Relaxed structures from a DFT study of O on C's site at the Si core of the basal 30° Shockley partial in SiC (P63mc)

They can include metastable forms and reference structures, such as a clean host or a free molecule. Learned potentials proposed many of the starting structures, and made any amorphous part.

The defect in the perfect supercell (C447OSi448, charge +2), relaxed in r2SCAN:
896
Lattice="18.6574 -20.1532 -1.5388 18.6574 20.1532 1.5388 0 0 12.3107" pbc="T T T"
C 17.774 -15.754 -0.009
Si 15.976 -15.106 -0.001
Si 21.331 -15.106 0.013
C 15.995 -13.23 0
C 21.321 -13.23 -0.002
Si 14.21 -12.592 0.001
Si 19.548 -12.591 0.001
Si 24.881 -12.593 0
C 14.216 -10.703 0
C 19.545 -10.704 -0.001
C 24.876 -10.701 0
Si 10.66 -10.076 0
Si 15.991 -10.074 0
Si 21.324 -10.074 0
Si 26.655 -10.076 0
C 10.661 -8.189 0
C 15.992 -8.19 0
C 21.322 -8.19 0
C 26.653 -8.189 0
Si 7.108 -7.559 0
Si 12.438 -7.557 0
Si 17.769 -7.556 0
Si 23.1 -7.556 0
Si 28.43 -7.558 0
C 7.108 -5.663 0
C 12.438 -5.663 0
C 17.769 -5.664 0
C 23.099 -5.663 0
C 28.43 -5.663 0
Si 5.333 -5.044 0
Si 10.662 -5.04 0
Si 15.992 -5.038 0
Si 21.323 -5.038 0
Si 26.652 -5.039 0
Si 31.981 -5.043 0
C 5.331 -3.151 0
C 10.661 -3.151 0
C 15.992 -3.151 0
C 21.323 -3.151 0
C 26.654 -3.151 0
C 31.984 -3.15 0
Si 3.561 -2.528 0
Si 8.887 -2.521 0
Si 14.216 -2.519 0
Si 19.546 -2.519 0
Si 24.875 -2.519 0
Si 30.203 -2.522 0
C 3.555 -0.626 0
C 8.883 -0.625 0
C 14.215 -0.625 0
C 19.546 -0.625 0
C 24.878 -0.625 0
C 30.21 -0.625 0
C 35.538 -0.611 0
Si 5.341 -0.005 0
Si 10.664 -0.001 0
Si 15.993 -0.001 0
Si 21.323 -0.001 0
Si 26.652 -0.001 0
Si 31.979 -0.003 0
Si 17.716 -17.596 0.09
C 18.663 -18.272 1.519
Si 20.44 -17.623 1.549
C 15.106 -15.74 1.538
C 20.435 -15.739 1.541
C 13.328 -13.228 1.539
C 18.656 -13.23 1.536
C 23.987 -13.227 1.538
Si 16.878 -12.591 1.541
Si 22.215 -12.592 1.54
C 11.55 -10.701 1.539
C 16.881 -10.703 1.539
C 22.21 -10.703 1.538
Si 13.325 -10.075 1.539
Si 18.657 -10.074 1.539
Si 23.99 -10.075 1.539
C 7.996 -8.189 1.539
C 13.327 -8.189 1.539
C 18.658 -8.19 1.539
C 23.988 -8.189 1.539
C 29.318 -8.189 1.539
Si 9.773 -7.558 1.539
Si 15.103 -7.556 1.539
Si 20.434 -7.556 1.539
Si 25.765 -7.557 1.539
C 9.773 -5.663 1.539
C 15.104 -5.664 1.539
C 20.434 -5.664 1.539
C 25.765 -5.663 1.539
C 31.096 -5.663 1.539
Si 7.998 -5.041 1.539
Si 13.327 -5.039 1.539
Si 18.657 -5.038 1.539
Si 23.988 -5.039 1.539
Si 29.317 -5.041 1.539
C 7.996 -3.151 1.539
C 13.326 -3.151 1.539
C 18.657 -3.151 1.539
C 23.988 -3.151 1.539
C 29.319 -3.15 1.539
Si 6.223 -2.523 1.539
Si 11.551 -2.52 1.539
Si 16.881 -2.519 1.539
Si 22.211 -2.519 1.539
Si 27.54 -2.52 1.539
Si 32.866 -2.525 1.539
C 0.887 -0.61 1.539
C 6.218 -0.625 1.539
C 11.549 -0.625 1.539
C 16.88 -0.625 1.539
C 22.212 -0.625 1.539
C 27.543 -0.625 1.539
C 32.876 -0.624 1.537
Si 2.68 -0.014 1.537
Si 8.001 -0.002 1.539
Si 13.328 -0.001 1.539
Si 18.658 -0.001 1.539
Si 23.987 -0.001 1.539
Si 29.316 -0.002 1.539
C 2.641 1.881 1.534
C 7.993 1.887 1.539
C 13.326 1.888 1.539
C 18.657 1.888 1.539
C 23.989 1.888 1.539
C 29.322 1.887 1.538
C 34.666 1.881 1.522
Si 4.457 2.525 1.537
Si 9.776 2.519 1.539
Si 15.104 2.519 1.539
Si 20.434 2.519 1.539
Si 25.764 2.519 1.539
Si 31.09 2.521 1.538
C 4.439 4.413 1.538
C 9.771 4.413 1.539
C 15.103 4.414 1.539
C 20.434 4.414 1.539
C 25.766 4.414 1.539
C 31.096 4.413 1.539
Si 8 5.04 1.539
Si 13.328 5.037 1.539
Si 18.657 5.037 1.539
Si 23.987 5.037 1.539
Si 29.313 5.039 1.539
C 7.996 6.926 1.539
C 13.326 6.926 1.539
C 18.658 6.926 1.539
C 23.988 6.926 1.539
C 29.319 6.926 1.539
Si 11.551 7.557 1.539
Si 16.881 7.556 1.539
Si 22.211 7.556 1.539
Si 27.539 7.558 1.539
C 11.55 9.452 1.539
C 16.881 9.452 1.539
C 22.211 9.452 1.539
C 27.542 9.452 1.539
Si 13.327 10.074 1.539
Si 18.658 10.072 1.539
Si 23.988 10.074 1.539
C 13.326 11.965 1.539
C 18.657 11.966 1.539
C 23.988 11.965 1.539
Si 15.102 12.591 1.539
Si 20.435 12.59 1.539
C 15.103 14.491 1.539
C 20.434 14.492 1.539
Si 18.658 15.101 1.539
C 18.657 17.007 1.539
Si 16.873 17.61 1.539
Si 18.656 19.99 1.539
Si 18.667 -15.106 1.55
Si 34.641 -0.014 1.552
Si 17.759 -17.627 3.088
C 17.77 -15.741 3.076
Si 15.989 -15.108 3.08
Si 21.331 -15.108 3.083
C 15.992 -13.227 3.078
C 21.322 -13.227 3.077
Si 14.212 -12.592 3.078
Si 19.548 -12.591 3.079
Si 24.88 -12.593 3.078
C 14.215 -10.702 3.078
C 19.545 -10.703 3.077
C 24.876 -10.701 3.077
Si 10.66 -10.076 3.078
Si 15.99 -10.074 3.078
Si 21.323 -10.074 3.078
Si 26.655 -10.076 3.078
C 10.661 -8.189 3.078
C 15.992 -8.189 3.078
C 21.323 -8.19 3.077
C 26.653 -8.189 3.078
Si 7.108 -7.559 3.078
Si 12.438 -7.557 3.078
Si 17.769 -7.556 3.078
Si 23.1 -7.556 3.078
Si 28.43 -7.558 3.078
C 7.107 -5.663 3.078
C 12.438 -5.663 3.078
C 17.769 -5.664 3.078
C 23.1 -5.663 3.078
C 28.43 -5.663 3.078
Si 5.333 -5.043 3.078
Si 10.662 -5.039 3.078
Si 15.992 -5.038 3.078
Si 21.323 -5.038 3.078
Si 26.652 -5.04 3.078
Si 31.981 -5.043 3.078
C 10.661 -3.151 3.078
C 15.992 -3.151 3.078
C 21.323 -3.151 3.078
C 26.654 -3.151 3.078
C 31.984 -3.15 3.077
C 5.33 -3.15 3.078
Si 3.558 -2.525 3.081
Si 8.887 -2.521 3.078
Si 14.216 -2.519 3.078
Si 19.546 -2.519 3.078
Si 24.875 -2.519 3.078
Si 30.204 -2.522 3.078
C 3.55 -0.624 3.076
C 8.883 -0.625 3.078
C 14.215 -0.625 3.078
C 19.546 -0.625 3.078
C 24.878 -0.625 3.078
C 30.209 -0.625 3.077
C 35.537 -0.627 3.079
Si 5.335 -0.004 3.078
Si 10.663 -0.001 3.078
Si 15.993 -0.001 3.078
Si 21.323 -0.001 3.078
Si 26.652 -0.001 3.078
Si 31.98 -0.005 3.079
C 5.321 1.886 3.076
C 10.659 1.887 3.078
C 15.992 1.888 3.078
C 21.323 1.888 3.078
C 26.655 1.888 3.077
C 31.991 1.886 3.072
Si 7.111 2.52 3.077
Si 12.439 2.519 3.078
Si 17.769 2.519 3.078
Si 23.099 2.519 3.078
Si 28.428 2.519 3.078
Si 33.753 2.525 3.089
C 7.106 4.413 3.077
C 12.437 4.413 3.078
C 17.769 4.414 3.078
C 23.1 4.414 3.078
C 28.431 4.413 3.078
Si 5.337 5.042 3.081
Si 10.663 5.038 3.078
Si 15.992 5.037 3.078
Si 21.322 5.037 3.078
Si 26.651 5.038 3.078
Si 31.977 5.042 3.078
C 10.661 6.926 3.078
C 15.992 6.926 3.078
C 21.323 6.926 3.078
C 26.654 6.926 3.078
Si 8.887 7.558 3.078
Si 14.216 7.556 3.078
Si 19.546 7.556 3.078
Si 24.875 7.557 3.078
Si 30.204 7.559 3.078
C 8.884 9.452 3.078
C 14.215 9.452 3.078
C 19.546 9.453 3.078
C 24.877 9.452 3.078
Si 10.662 10.075 3.078
Si 15.992 10.073 3.078
Si 21.323 10.073 3.078
Si 26.653 10.075 3.078
C 15.992 11.965 3.078
C 21.323 11.965 3.078
Si 12.437 12.593 3.078
Si 17.768 12.59 3.078
Si 23.101 12.592 3.078
C 17.769 14.492 3.078
C 23.099 14.491 3.078
Si 15.99 15.106 3.078
Si 21.325 15.106 3.079
C 15.992 17.005 3.078
C 21.323 17.006 3.078
Si 19.549 17.61 3.083
C 18.661 -18.268 4.616
Si 20.438 -17.629 4.617
C 15.106 -15.74 4.616
C 20.434 -15.739 4.616
Si 18.661 -15.109 4.617
C 13.327 -13.228 4.617
C 18.656 -13.228 4.616
C 23.988 -13.227 4.616
Si 16.879 -12.591 4.617
Si 22.215 -12.591 4.616
C 11.55 -10.701 4.617
C 16.88 -10.702 4.617
C 22.211 -10.701 4.616
Si 13.325 -10.075 4.617
Si 18.656 -10.074 4.617
Si 23.99 -10.075 4.617
C 7.996 -8.189 4.617
C 13.327 -8.189 4.617
C 18.658 -8.19 4.617
C 23.988 -8.189 4.617
C 29.318 -8.189 4.617
Si 9.773 -7.558 4.617
Si 15.103 -7.556 4.617
Si 20.435 -7.556 4.616
Si 25.765 -7.557 4.617
C 9.773 -5.663 4.617
C 15.104 -5.664 4.617
C 20.434 -5.664 4.617
C 25.765 -5.663 4.617
C 31.096 -5.663 4.616
Si 7.997 -5.041 4.617
Si 13.327 -5.039 4.617
Si 18.657 -5.038 4.617
Si 23.988 -5.038 4.617
Si 29.317 -5.041 4.617
C 7.995 -3.15 4.616
C 13.326 -3.151 4.617
C 18.657 -3.151 4.617
C 23.988 -3.151 4.617
C 29.319 -3.151 4.616
Si 6.222 -2.522 4.617
Si 11.551 -2.52 4.617
Si 16.881 -2.519 4.617
Si 22.211 -2.519 4.617
Si 27.54 -2.52 4.617
Si 32.869 -2.524 4.617
C 0.888 -0.624 4.615
C 6.216 -0.624 4.616
C 11.549 -0.625 4.617
C 16.88 -0.625 4.617
C 22.212 -0.625 4.617
C 27.544 -0.625 4.616
C 32.873 -0.626 4.616
Si 2.667 -0.003 4.618
Si 7.998 -0.002 4.617
Si 13.328 -0.001 4.617
Si 18.658 -0.001 4.617
Si 23.988 -0.001 4.617
Si 29.316 -0.002 4.617
Si 34.642 -0.007 4.622
C 2.662 1.887 4.614
C 7.991 1.887 4.616
C 13.325 1.888 4.617
C 18.657 1.888 4.617
C 23.99 1.888 4.617
C 29.323 1.887 4.615
C 34.652 1.886 4.615
Si 4.446 2.522 4.618
Si 9.774 2.519 4.616
Si 15.104 2.519 4.617
Si 20.434 2.519 4.617
Si 25.764 2.519 4.617
Si 31.093 2.52 4.617
C 4.442 4.414 4.617
C 9.771 4.413 4.616
C 15.103 4.414 4.617
C 20.434 4.414 4.617
C 25.766 4.413 4.617
C 31.098 4.413 4.616
Si 7.999 5.039 4.617
Si 13.327 5.037 4.617
Si 18.657 5.037 4.617
Si 23.987 5.037 4.617
Si 29.315 5.039 4.617
C 7.995 6.926 4.616
C 13.326 6.926 4.617
C 18.658 6.926 4.617
C 23.989 6.926 4.617
C 29.32 6.926 4.617
Si 11.551 7.557 4.617
Si 16.881 7.556 4.617
Si 22.211 7.556 4.617
Si 27.54 7.558 4.617
C 11.55 9.452 4.617
C 16.881 9.452 4.617
C 22.212 9.452 4.617
C 27.542 9.452 4.617
Si 13.327 10.074 4.617
Si 18.657 10.073 4.617
Si 23.988 10.074 4.617
C 13.327 11.965 4.617
C 18.657 11.965 4.617
C 23.988 11.965 4.617
Si 15.103 12.592 4.617
Si 20.435 12.591 4.617
C 15.104 14.491 4.616
C 20.434 14.491 4.617
Si 18.658 15.105 4.618
C 18.657 17.006 4.617
Si 16.877 17.624 4.62
Si 18.647 20.139 4.628
Si 17.76 -17.628 6.145
Si 21.33 -15.108 6.15
C 17.77 -15.741 6.157
Si 15.989 -15.108 6.153
C 15.992 -13.227 6.155
C 21.322 -13.227 6.155
Si 14.212 -12.592 6.155
Si 19.548 -12.591 6.154
Si 24.88 -12.593 6.155
C 14.215 -10.702 6.155
C 19.545 -10.703 6.156
C 24.876 -10.701 6.155
Si 10.66 -10.076 6.155
Si 15.99 -10.074 6.155
Si 21.323 -10.074 6.155
Si 26.655 -10.076 6.155
C 10.661 -8.189 6.155
C 15.992 -8.19 6.156
C 21.323 -8.19 6.156
C 26.653 -8.189 6.155
Si 7.108 -7.559 6.155
Si 12.438 -7.557 6.155
Si 17.769 -7.556 6.155
Si 23.1 -7.556 6.155
Si 28.43 -7.558 6.155
C 7.107 -5.663 6.155
C 12.438 -5.663 6.156
C 17.769 -5.664 6.155
C 23.1 -5.663 6.155
C 28.43 -5.663 6.155
Si 5.333 -5.042 6.155
Si 10.662 -5.039 6.155
Si 15.992 -5.038 6.155
Si 21.323 -5.038 6.155
Si 26.652 -5.039 6.155
Si 31.982 -5.043 6.155
C 10.661 -3.151 6.155
C 15.992 -3.151 6.155
C 21.323 -3.151 6.155
C 26.654 -3.151 6.155
C 31.984 -3.151 6.155
C 5.33 -3.15 6.155
Si 3.557 -2.523 6.155
Si 8.886 -2.52 6.155
Si 14.216 -2.519 6.155
Si 19.546 -2.519 6.155
Si 24.875 -2.519 6.155
Si 30.204 -2.522 6.155
C 3.551 -0.624 6.155
C 8.882 -0.625 6.155
C 14.215 -0.625 6.155
C 19.546 -0.625 6.155
C 24.878 -0.625 6.155
C 30.208 -0.625 6.155
C 35.538 -0.626 6.155
Si 5.333 -0.002 6.155
Si 10.663 -0.001 6.155
Si 15.993 -0.001 6.155
Si 21.323 -0.001 6.155
Si 26.653 -0.001 6.155
Si 31.979 -0.004 6.155
C 5.327 1.887 6.155
C 10.658 1.887 6.155
C 15.992 1.888 6.155
C 21.323 1.888 6.155
C 26.657 1.888 6.155
C 31.987 1.886 6.155
Si 7.11 2.52 6.155
Si 12.439 2.519 6.155
Si 17.769 2.519 6.155
Si 23.099 2.519 6.155
Si 28.43 2.519 6.155
Si 33.754 2.521 6.155
C 7.107 4.413 6.155
C 12.437 4.413 6.155
C 17.769 4.414 6.155
C 23.1 4.414 6.155
C 28.432 4.413 6.155
Si 5.337 5.041 6.155
Si 10.663 5.038 6.155
Si 15.992 5.037 6.155
Si 21.322 5.037 6.155
Si 26.651 5.038 6.155
Si 31.98 5.041 6.155
C 10.661 6.926 6.155
C 15.992 6.926 6.155
C 21.323 6.926 6.155
C 26.654 6.926 6.155
Si 8.887 7.558 6.155
Si 14.216 7.556 6.155
Si 19.546 7.556 6.155
Si 24.875 7.557 6.155
Si 30.204 7.559 6.155
C 8.884 9.452 6.155
C 14.215 9.452 6.155
C 19.546 9.453 6.155
C 24.877 9.452 6.155
Si 10.662 10.075 6.155
Si 15.992 10.073 6.155
Si 21.323 10.073 6.155
Si 26.653 10.075 6.155
C 15.992 11.965 6.155
C 21.323 11.965 6.155
Si 12.438 12.593 6.155
Si 17.769 12.591 6.155
Si 23.1 12.593 6.155
C 17.769 14.492 6.155
C 23.1 14.491 6.155
Si 15.991 15.108 6.156
Si 21.325 15.109 6.156
C 15.992 17.002 6.156
C 21.323 17.004 6.155
Si 19.549 17.627 6.158
C 18.663 -18.272 7.714
Si 20.441 -17.623 7.684
C 15.106 -15.741 7.696
C 20.435 -15.739 7.692
Si 18.666 -15.106 7.683
C 13.328 -13.228 7.694
C 18.656 -13.23 7.697
C 23.987 -13.227 7.695
Si 16.878 -12.591 7.692
Si 22.215 -12.592 7.693
C 11.55 -10.701 7.694
C 16.881 -10.703 7.694
C 22.21 -10.703 7.695
Si 13.325 -10.075 7.694
Si 18.657 -10.074 7.694
Si 23.99 -10.075 7.694
C 7.996 -8.189 7.694
C 13.327 -8.189 7.694
C 18.658 -8.19 7.694
C 23.988 -8.189 7.694
C 29.319 -8.189 7.694
Si 9.773 -7.558 7.694
Si 15.103 -7.556 7.694
Si 20.434 -7.556 7.694
Si 25.765 -7.557 7.694
C 9.773 -5.663 7.694
C 15.104 -5.664 7.694
C 20.434 -5.664 7.694
C 25.765 -5.663 7.694
C 31.096 -5.663 7.694
Si 7.997 -5.041 7.694
Si 13.327 -5.039 7.694
Si 18.657 -5.038 7.694
Si 23.988 -5.038 7.694
Si 29.317 -5.041 7.694
C 7.995 -3.15 7.694
C 13.326 -3.151 7.694
C 18.657 -3.151 7.694
C 23.988 -3.151 7.694
C 29.319 -3.151 7.694
Si 6.222 -2.522 7.694
Si 11.551 -2.52 7.694
Si 16.881 -2.519 7.694
Si 22.211 -2.519 7.694
Si 27.54 -2.52 7.694
Si 32.869 -2.524 7.693
C 0.888 -0.624 7.696
C 6.216 -0.624 7.694
C 11.549 -0.625 7.694
C 16.88 -0.625 7.694
C 22.212 -0.625 7.694
C 27.544 -0.625 7.695
C 32.873 -0.626 7.694
Si 2.668 -0.003 7.693
Si 7.998 -0.002 7.694
Si 13.328 -0.001 7.694
Si 18.658 -0.001 7.694
Si 23.988 -0.001 7.694
Si 29.316 -0.002 7.694
Si 34.642 -0.007 7.689
C 2.662 1.887 7.696
C 7.991 1.887 7.695
C 13.325 1.888 7.694
C 18.657 1.888 7.694
C 23.99 1.888 7.694
C 29.323 1.887 7.696
C 34.652 1.886 7.695
Si 4.445 2.522 7.692
Si 9.774 2.519 7.695
Si 15.104 2.519 7.694
Si 20.434 2.519 7.694
Si 25.764 2.519 7.694
Si 31.093 2.52 7.694
C 4.442 4.414 7.694
C 9.771 4.413 7.695
C 15.103 4.414 7.694
C 20.434 4.414 7.694
C 25.766 4.413 7.694
C 31.098 4.413 7.694
Si 7.999 5.039 7.694
Si 13.327 5.037 7.694
Si 18.657 5.037 7.694
Si 23.987 5.037 7.694
Si 29.315 5.039 7.694
C 7.995 6.926 7.694
C 13.326 6.926 7.694
C 18.657 6.926 7.694
C 23.989 6.926 7.694
C 29.32 6.926 7.694
Si 11.551 7.557 7.694
Si 16.881 7.556 7.694
Si 22.211 7.556 7.694
Si 27.54 7.558 7.694
C 11.549 9.452 7.694
C 16.881 9.452 7.694
C 22.212 9.452 7.694
C 27.542 9.452 7.694
Si 13.327 10.074 7.694
Si 18.657 10.073 7.694
Si 23.988 10.074 7.694
C 13.327 11.965 7.694
C 18.657 11.965 7.694
C 23.988 11.965 7.694
Si 15.103 12.592 7.694
Si 20.435 12.592 7.694
C 15.103 14.49 7.694
C 20.434 14.491 7.694
Si 18.658 15.108 7.694
C 18.657 17.004 7.694
Si 16.879 17.627 7.694
Si 18.654 20.145 7.694
Si 17.715 -17.596 9.142
C 17.775 -15.754 9.242
Si 15.976 -15.106 9.235
Si 21.331 -15.106 9.22
C 15.995 -13.23 9.233
C 21.321 -13.23 9.235
Si 14.21 -12.592 9.233
Si 19.548 -12.591 9.231
Si 24.881 -12.593 9.233
C 14.216 -10.703 9.233
C 19.545 -10.704 9.234
C 24.876 -10.701 9.233
Si 10.66 -10.076 9.233
Si 15.991 -10.074 9.233
Si 21.324 -10.074 9.233
Si 26.655 -10.076 9.233
C 10.661 -8.189 9.233
C 15.992 -8.19 9.233
C 21.322 -8.19 9.233
C 26.653 -8.189 9.233
Si 7.108 -7.559 9.233
Si 12.438 -7.557 9.233
Si 17.769 -7.556 9.233
Si 23.1 -7.556 9.233
Si 28.43 -7.558 9.233
C 7.107 -5.663 9.233
C 12.438 -5.663 9.233
C 17.769 -5.664 9.233
C 23.1 -5.663 9.233
C 28.43 -5.663 9.233
Si 5.333 -5.043 9.232
Si 10.662 -5.04 9.233
Si 15.992 -5.038 9.233
Si 21.323 -5.038 9.233
Si 26.652 -5.039 9.233
Si 31.981 -5.043 9.233
C 10.661 -3.151 9.233
C 15.992 -3.151 9.233
C 21.323 -3.151 9.233
C 26.654 -3.151 9.233
C 31.984 -3.15 9.233
C 5.33 -3.15 9.233
Si 3.558 -2.525 9.23
Si 8.887 -2.521 9.233
Si 14.216 -2.519 9.233
Si 19.546 -2.519 9.233
Si 24.875 -2.519 9.233
Si 30.204 -2.522 9.233
C 3.55 -0.624 9.234
C 8.883 -0.625 9.233
C 14.215 -0.625 9.233
C 19.546 -0.625 9.233
C 24.878 -0.625 9.233
C 30.209 -0.625 9.234
C 35.537 -0.627 9.231
Si 5.335 -0.004 9.233
Si 10.664 -0.001 9.233
Si 15.993 -0.001 9.233
Si 21.323 -0.001 9.233
Si 26.652 -0.001 9.233
Si 31.98 -0.005 9.231
C 5.322 1.886 9.235
C 10.659 1.887 9.233
C 15.992 1.888 9.233
C 21.323 1.888 9.233
C 26.655 1.888 9.233
C 31.991 1.886 9.238
Si 7.111 2.521 9.234
Si 12.44 2.519 9.233
Si 17.769 2.519 9.233
Si 23.099 2.519 9.233
Si 28.428 2.519 9.233
Si 33.753 2.525 9.222
C 7.106 4.413 9.234
C 12.437 4.413 9.233
C 17.769 4.414 9.233
C 23.1 4.414 9.233
C 28.431 4.413 9.233
Si 5.336 5.042 9.23
Si 10.663 5.038 9.233
Si 15.992 5.037 9.233
Si 21.322 5.037 9.233
Si 26.651 5.038 9.233
Si 31.977 5.042 9.233
C 10.661 6.926 9.233
C 15.992 6.926 9.233
C 21.323 6.926 9.233
C 26.654 6.926 9.233
Si 8.887 7.558 9.233
Si 14.216 7.556 9.233
Si 19.546 7.556 9.233
Si 24.875 7.557 9.233
Si 30.204 7.559 9.233
C 8.884 9.452 9.233
C 14.215 9.452 9.233
C 19.546 9.452 9.233
C 24.877 9.452 9.233
Si 10.662 10.075 9.233
Si 15.992 10.073 9.233
Si 21.323 10.073 9.233
Si 26.653 10.075 9.233
C 15.992 11.965 9.233
C 21.323 11.965 9.233
Si 12.438 12.593 9.233
Si 17.769 12.591 9.233
Si 23.1 12.593 9.233
C 17.769 14.492 9.233
C 23.1 14.491 9.233
Si 15.99 15.108 9.232
Si 21.325 15.109 9.232
C 15.992 17.002 9.232
C 21.323 17.004 9.233
Si 19.549 17.627 9.23
O 18.654 -18.25 10.773
Si 20.541 -17.595 10.772
C 20.423 -15.753 10.772
C 15.102 -15.739 10.772
Si 18.658 -15.103 10.772
C 13.327 -13.227 10.772
C 18.657 -13.234 10.772
C 23.988 -13.227 10.772
Si 16.878 -12.591 10.772
Si 22.216 -12.591 10.772
C 11.55 -10.701 10.772
C 16.881 -10.704 10.772
C 22.211 -10.703 10.772
Si 13.325 -10.075 10.772
Si 18.657 -10.073 10.772
Si 23.99 -10.075 10.772
C 7.996 -8.189 10.772
C 13.327 -8.19 10.772
C 18.657 -8.19 10.772
C 23.988 -8.189 10.772
C 29.319 -8.189 10.772
Si 9.773 -7.558 10.772
Si 15.103 -7.556 10.772
Si 20.434 -7.556 10.772
Si 25.765 -7.557 10.772
C 9.773 -5.663 10.772
C 15.104 -5.664 10.772
C 20.434 -5.664 10.772
C 25.765 -5.663 10.772
C 31.095 -5.663 10.772
Si 7.998 -5.041 10.772
Si 13.327 -5.039 10.772
Si 18.657 -5.038 10.772
Si 23.988 -5.039 10.772
Si 29.317 -5.041 10.772
C 7.996 -3.151 10.772
C 13.326 -3.151 10.772
C 18.657 -3.151 10.772
C 23.988 -3.151 10.772
C 29.319 -3.15 10.772
Si 6.223 -2.523 10.771
Si 11.551 -2.52 10.772
Si 16.881 -2.519 10.772
Si 22.211 -2.519 10.772
Si 27.54 -2.52 10.772
Si 32.866 -2.525 10.772
C 0.887 -0.61 10.772
C 6.218 -0.625 10.772
C 11.549 -0.625 10.772
C 16.88 -0.625 10.772
C 22.212 -0.625 10.772
C 27.544 -0.625 10.772
C 32.876 -0.624 10.773
Si 2.68 -0.014 10.774
Si 8.001 -0.002 10.772
Si 13.328 -0.001 10.772
Si 18.658 -0.001 10.772
Si 23.987 -0.001 10.772
Si 29.316 -0.002 10.772
Si 34.642 -0.014 10.759
C 2.641 1.881 10.777
C 7.993 1.887 10.772
C 13.326 1.888 10.772
C 18.657 1.888 10.772
C 23.989 1.888 10.772
C 29.322 1.887 10.772
C 34.666 1.881 10.789
Si 4.457 2.525 10.773
Si 9.776 2.519 10.772
Si 15.104 2.519 10.772
Si 20.434 2.519 10.772
Si 25.764 2.519 10.772
Si 31.09 2.521 10.772
C 4.439 4.413 10.773
C 9.771 4.413 10.772
C 15.103 4.414 10.772
C 20.434 4.414 10.772
C 25.766 4.414 10.772
C 31.096 4.413 10.772
Si 8 5.04 10.772
Si 13.328 5.037 10.772
Si 18.657 5.037 10.772
Si 23.987 5.037 10.772
Si 29.313 5.039 10.772
C 7.996 6.926 10.772
C 13.326 6.926 10.772
C 18.658 6.926 10.772
C 23.988 6.926 10.772
C 29.319 6.926 10.772
Si 11.551 7.557 10.772
Si 16.881 7.556 10.772
Si 22.211 7.556 10.772
Si 27.539 7.558 10.772
C 11.55 9.452 10.772
C 16.881 9.452 10.772
C 22.211 9.452 10.772
C 27.542 9.452 10.772
Si 13.327 10.074 10.772
Si 18.657 10.073 10.772
Si 23.988 10.074 10.772
C 13.327 11.965 10.772
C 18.657 11.965 10.772
C 23.988 11.965 10.772
Si 15.103 12.592 10.772
Si 20.435 12.591 10.771
C 15.104 14.491 10.772
C 20.434 14.491 10.772
Si 18.658 15.105 10.771
C 18.657 17.006 10.771
Si 16.877 17.624 10.768
Si 18.648 20.139 10.761
C 5.327 1.886 12.311
C 10.66 1.887 12.311
C 15.992 1.888 12.311
C 21.323 1.888 12.311
C 26.655 1.888 12.311
C 31.989 1.887 12.311
Si 7.115 2.521 12.311
Si 12.44 2.519 12.311
Si 17.769 2.519 12.311
Si 23.099 2.519 12.311
Si 28.427 2.52 12.311
Si 33.747 2.529 12.311
C 7.106 4.413 12.311
C 12.437 4.414 12.311
C 17.769 4.414 12.311
C 23.1 4.414 12.311
C 28.431 4.414 12.311
Si 5.337 5.044 12.311
Si 10.663 5.038 12.311
Si 15.992 5.037 12.311
Si 21.322 5.037 12.311
Si 26.651 5.038 12.311
Si 31.972 5.043 12.311
C 10.661 6.926 12.311
C 15.992 6.926 12.311
C 21.323 6.926 12.311
C 26.654 6.926 12.311
Si 8.887 7.559 12.311
Si 14.216 7.556 12.311
Si 19.546 7.556 12.311
Si 24.875 7.557 12.311
Si 30.203 7.56 12.311
C 8.884 9.452 12.311
C 14.215 9.452 12.311
C 19.546 9.453 12.311
C 24.877 9.452 12.311
Si 10.662 10.075 12.311
Si 15.992 10.073 12.311
Si 21.323 10.073 12.311
Si 26.653 10.075 12.311
C 15.992 11.965 12.311
C 21.323 11.965 12.311
Si 12.437 12.593 12.311
Si 17.768 12.59 12.31
Si 23.101 12.592 12.31
C 17.769 14.492 12.31
C 23.099 14.491 12.311
Si 15.99 15.106 12.31
Si 21.325 15.106 12.309
C 15.992 17.005 12.31
C 21.323 17.006 12.31
Si 19.55 17.61 12.305
